Relaxed structures from a DFT study of Mo(OH) adsorbed on Mo(110)

They can include metastable forms and reference structures, such as a clean host or a free molecule. Learned potentials proposed many of the starting structures, and made any amorphous part.

A slab (HMo65O), relaxed in rev-vdW-DF2 with the first 32 atoms held:
67
Lattice="10.9074 0 0 -3.6358 10.2836 0 0 0 25" pbc="T T F"
Mo 0 0 6
Mo 2.727 0 6
Mo 5.454 0 6
Mo 8.181 0 6
Mo -0.909 2.571 6
Mo 1.818 2.571 6
Mo 4.545 2.571 6
Mo 7.272 2.571 6
Mo -1.818 5.142 6
Mo 0.909 5.142 6
Mo 3.636 5.142 6
Mo 6.363 5.142 6
Mo -2.727 7.713 6
Mo 0 7.713 6
Mo 2.727 7.713 6
Mo 5.454 7.713 6
Mo 0.909 1.285 8.226
Mo 3.636 1.285 8.226
Mo 6.363 1.285 8.226
Mo 9.089 1.285 8.226
Mo 0 3.856 8.226
Mo 2.727 3.856 8.226
Mo 5.454 3.856 8.226
Mo 8.181 3.856 8.226
Mo -0.909 6.427 8.226
Mo 1.818 6.427 8.226
Mo 4.545 6.427 8.226
Mo 7.272 6.427 8.226
Mo -1.818 8.998 8.226
Mo 0.909 8.998 8.226
Mo 3.636 8.998 8.226
Mo 6.363 8.998 8.226
Mo 7.294 2.59 10.434
Mo -0.01 7.685 10.436
Mo 5.443 0.007 10.451
Mo 8.183 0.007 10.466
Mo 10.905 0.003 10.456
Mo -0.901 2.57 10.457
Mo 1.829 2.566 10.471
Mo 4.554 2.575 10.47
Mo -1.818 5.142 10.47
Mo 0.913 5.133 10.458
Mo 3.632 5.143 10.457
Mo 6.356 5.145 10.469
Mo 2.721 7.706 10.466
Mo 5.449 7.715 10.459
Mo 8.176 7.72 10.469
Mo -0.908 10.276 10.475
Mo 0.864 1.284 12.601
Mo 6.372 1.275 12.634
Mo 9.11 1.263 12.62
Mo 8.175 3.837 12.579
Mo -0.004 3.856 12.601
Mo 2.711 3.885 12.61
Mo 5.441 3.891 12.593
Mo -0.895 6.44 12.579
Mo 1.845 6.411 12.615
Mo 4.544 6.446 12.62
Mo 7.271 6.428 12.599
Mo -1.855 8.997 12.598
Mo 0.918 8.994 12.634
Mo 3.685 8.961 12.648
Mo 6.345 8.991 12.622
Mo 3.566 1.329 12.777
Mo 5.237 0.162 14.432
O 3.604 1.328 14.959
H 2.813 0.943 15.378

A slab (HMo65O), relaxed in rev-vdW-DF2 with the first 32 atoms held:
67
Lattice="10.9074 0 0 -3.6358 10.2836 0 0 0 25" pbc="T T F"
Mo 0 0 6
Mo 2.727 0 6
Mo 5.454 0 6
Mo 8.181 0 6
Mo -0.909 2.571 6
Mo 1.818 2.571 6
Mo 4.545 2.571 6
Mo 7.272 2.571 6
Mo -1.818 5.142 6
Mo 0.909 5.142 6
Mo 3.636 5.142 6
Mo 6.363 5.142 6
Mo -2.727 7.713 6
Mo 0 7.713 6
Mo 2.727 7.713 6
Mo 5.454 7.713 6
Mo 0.909 1.285 8.226
Mo 3.636 1.285 8.226
Mo 6.363 1.285 8.226
Mo 9.089 1.285 8.226
Mo 0 3.856 8.226
Mo 2.727 3.856 8.226
Mo 5.454 3.856 8.226
Mo 8.181 3.856 8.226
Mo -0.909 6.427 8.226
Mo 1.818 6.427 8.226
Mo 4.545 6.427 8.226
Mo 7.272 6.427 8.226
Mo -1.818 8.998 8.226
Mo 0.909 8.998 8.226
Mo 3.636 8.998 8.226
Mo 6.363 8.998 8.226
Mo 5.481 0.039 10.415
Mo 0.888 5.125 10.45
Mo 2.728 0.001 10.475
Mo 8.195 0.001 10.459
Mo -0.905 2.564 10.47
Mo 1.818 2.565 10.458
Mo 4.54 2.576 10.457
Mo 7.278 2.582 10.47
Mo 3.639 5.139 10.458
Mo 6.355 5.145 10.467
Mo 9.074 5.134 10.458
Mo -2.719 7.714 10.492
Mo -0.013 7.689 10.462
Mo 2.729 7.731 10.457
Mo 5.444 7.717 10.454
Mo -3.628 10.277 10.459
Mo 0.927 1.224 12.626
Mo 3.614 1.326 12.624
Mo 6.356 1.29 12.574
Mo 9.088 1.277 12.59
Mo 2.743 3.802 12.622
Mo -0.001 3.884 12.594
Mo 5.452 3.859 12.606
Mo 8.195 3.868 12.602
Mo 1.871 6.349 12.636
Mo 7.2 6.41 12.563
Mo 3.661 8.977 12.632
Mo 6.356 8.978 12.631
Mo 0.958 9.061 12.572
Mo -0.829 6.436 12.718
Mo 4.529 6.418 12.653
Mo -1.933 9.029 12.72
O -1.383 7.715 14.448
Mo 0.758 7.651 14.426
H -2.046 7.402 15.093

A slab (HMo65O), relaxed in rev-vdW-DF2 with the first 32 atoms held:
67
Lattice="10.9074 0 0 -3.6358 10.2836 0 0 0 25" pbc="T T F"
Mo 0 0 6
Mo 2.727 0 6
Mo 5.454 0 6
Mo 8.181 0 6
Mo -0.909 2.571 6
Mo 1.818 2.571 6
Mo 4.545 2.571 6
Mo 7.272 2.571 6
Mo -1.818 5.142 6
Mo 0.909 5.142 6
Mo 3.636 5.142 6
Mo 6.363 5.142 6
Mo -2.727 7.713 6
Mo 0 7.713 6
Mo 2.727 7.713 6
Mo 5.454 7.713 6
Mo 0.909 1.285 8.226
Mo 3.636 1.285 8.226
Mo 6.363 1.285 8.226
Mo 9.089 1.285 8.226
Mo 0 3.856 8.226
Mo 2.727 3.856 8.226
Mo 5.454 3.856 8.226
Mo 8.181 3.856 8.226
Mo -0.909 6.427 8.226
Mo 1.818 6.427 8.226
Mo 4.545 6.427 8.226
Mo 7.272 6.427 8.226
Mo -1.818 8.998 8.226
Mo 0.909 8.998 8.226
Mo 3.636 8.998 8.226
Mo 6.363 8.998 8.226
Mo 4.525 2.543 10.444
Mo 6.363 5.142 10.443
Mo -2.705 7.744 10.44
Mo 2.728 0.002 10.466
Mo 8.181 0 10.454
Mo 10.9 0.011 10.465
Mo 1.806 2.575 10.466
Mo 7.266 2.561 10.461
Mo 9.988 2.579 10.47
Mo 0.909 5.142 10.454
Mo 3.629 5.133 10.461
Mo -1.814 5.153 10.465
Mo 0.013 7.709 10.466
Mo 2.738 7.706 10.469
Mo 5.462 7.72 10.464
Mo 1.826 10.274 10.466
Mo 6.398 1.242 12.613
Mo 0.915 1.281 12.604
Mo 3.635 1.284 12.58
Mo 9.082 1.304 12.613
Mo 5.416 3.803 12.592
Mo -0.015 3.858 12.612
Mo 2.674 3.875 12.613
Mo -0.856 6.41 12.614
Mo 1.837 6.426 12.613
Mo 7.306 6.475 12.611
Mo -1.82 8.995 12.577
Mo 0.903 9.002 12.604
Mo 3.643 8.985 12.612
Mo 6.328 9.043 12.614
Mo 8.155 3.879 12.695
Mo 4.575 6.41 12.695
Mo 6.369 5.151 14.438
O 6.39 5.177 16.349
H 6.84 5.823 16.919

A slab (HMo65O), relaxed in rev-vdW-DF2 with the first 32 atoms held:
67
Lattice="10.9074 0 0 -3.6358 10.2836 0 0 0 25" pbc="T T F"
Mo 0 0 6
Mo 2.727 0 6
Mo 5.454 0 6
Mo 8.181 0 6
Mo -0.909 2.571 6
Mo 1.818 2.571 6
Mo 4.545 2.571 6
Mo 7.272 2.571 6
Mo -1.818 5.142 6
Mo 0.909 5.142 6
Mo 3.636 5.142 6
Mo 6.363 5.142 6
Mo -2.727 7.713 6
Mo 0 7.713 6
Mo 2.727 7.713 6
Mo 5.454 7.713 6
Mo 0.909 1.285 8.226
Mo 3.636 1.285 8.226
Mo 6.363 1.285 8.226
Mo 9.089 1.285 8.226
Mo 0 3.856 8.226
Mo 2.727 3.856 8.226
Mo 5.454 3.856 8.226
Mo 8.181 3.856 8.226
Mo -0.909 6.427 8.226
Mo 1.818 6.427 8.226
Mo 4.545 6.427 8.226
Mo 7.272 6.427 8.226
Mo -1.818 8.998 8.226
Mo 0.909 8.998 8.226
Mo 3.636 8.998 8.226
Mo 6.363 8.998 8.226
Mo 1.818 2.571 10.443
Mo 3.655 5.169 10.444
Mo 7.25 10.253 10.44
Mo 5.443 0.007 10.47
Mo 8.168 0.004 10.466
Mo 4.552 2.579 10.461
Mo 7.272 2.571 10.454
Mo 9.994 2.56 10.465
Mo -1.807 5.134 10.47
Mo 6.375 5.138 10.466
Mo 0.914 5.152 10.461
Mo -2.719 7.702 10.466
Mo 0 7.713 10.454
Mo 2.719 7.723 10.466
Mo 5.452 7.711 10.467
Mo -0.918 10.276 10.464
Mo 0.875 1.238 12.612
Mo 6.343 1.287 12.613
Mo 9.036 1.303 12.614
Mo 5.507 3.838 12.613
Mo 2.765 3.91 12.592
Mo 8.196 3.855 12.612
Mo -0.901 6.409 12.613
Mo 4.546 6.429 12.58
Mo 7.266 6.432 12.604
Mo 1.783 6.471 12.613
Mo -1.784 8.954 12.614
Mo 0.902 9.012 12.612
Mo 3.642 8.994 12.604
Mo 6.365 9.002 12.577
Mo 3.606 1.303 12.695
Mo 0.026 3.834 12.695
Mo 1.812 2.564 14.438
O 1.789 2.538 16.349
H 1.329 1.901 16.922

A slab (HMo65O), relaxed in rev-vdW-DF2 with the first 32 atoms held:
67
Lattice="10.9074 0 0 -3.6358 10.2836 0 0 0 25" pbc="T T F"
Mo 0 0 6
Mo 2.727 0 6
Mo 5.454 0 6
Mo 8.181 0 6
Mo -0.909 2.571 6
Mo 1.818 2.571 6
Mo 4.545 2.571 6
Mo 7.272 2.571 6
Mo -1.818 5.142 6
Mo 0.909 5.142 6
Mo 3.636 5.142 6
Mo 6.363 5.142 6
Mo -2.727 7.713 6
Mo 0 7.713 6
Mo 2.727 7.713 6
Mo 5.454 7.713 6
Mo 0.909 1.285 8.226
Mo 3.636 1.285 8.226
Mo 6.363 1.285 8.226
Mo 9.089 1.285 8.226
Mo 0 3.856 8.226
Mo 2.727 3.856 8.226
Mo 5.454 3.856 8.226
Mo 8.181 3.856 8.226
Mo -0.909 6.427 8.226
Mo 1.818 6.427 8.226
Mo 4.545 6.427 8.226
Mo 7.272 6.427 8.226
Mo -1.818 8.998 8.226
Mo 0.909 8.998 8.226
Mo 3.636 8.998 8.226
Mo 6.363 8.998 8.226
Mo 4.577 2.584 10.436
Mo -0.014 7.68 10.428
Mo 5.447 0.032 10.452
Mo 8.165 0.01 10.486
Mo -0.906 2.563 10.467
Mo 1.81 2.574 10.456
Mo 7.285 2.572 10.466
Mo 0.911 5.135 10.451
Mo 3.635 5.149 10.454
Mo 9.085 5.13 10.47
Mo 6.365 5.152 10.466
Mo 2.73 7.712 10.465
Mo 5.454 7.718 10.459
Mo 8.172 7.714 10.462
Mo -3.635 10.28 10.471
Mo -0.915 10.253 10.456
Mo 0.892 1.296 12.647
Mo 9.111 1.28 12.604
Mo 3.576 1.385 12.601
Mo 0.007 3.838 12.616
Mo 8.179 3.846 12.595
Mo 2.688 3.921 12.621
Mo 5.46 3.852 12.558
Mo -0.893 6.434 12.579
Mo 1.843 6.387 12.615
Mo 4.554 6.437 12.617
Mo 7.27 6.445 12.594
Mo 0.908 8.948 12.624
Mo -1.802 9.013 12.643
Mo 3.67 8.95 12.596
Mo 6.374 9.008 12.625
Mo 6.347 1.249 12.804
Mo 4.382 0.193 14.467
O 6.199 1.058 14.93
H 6.278 1.891 15.429
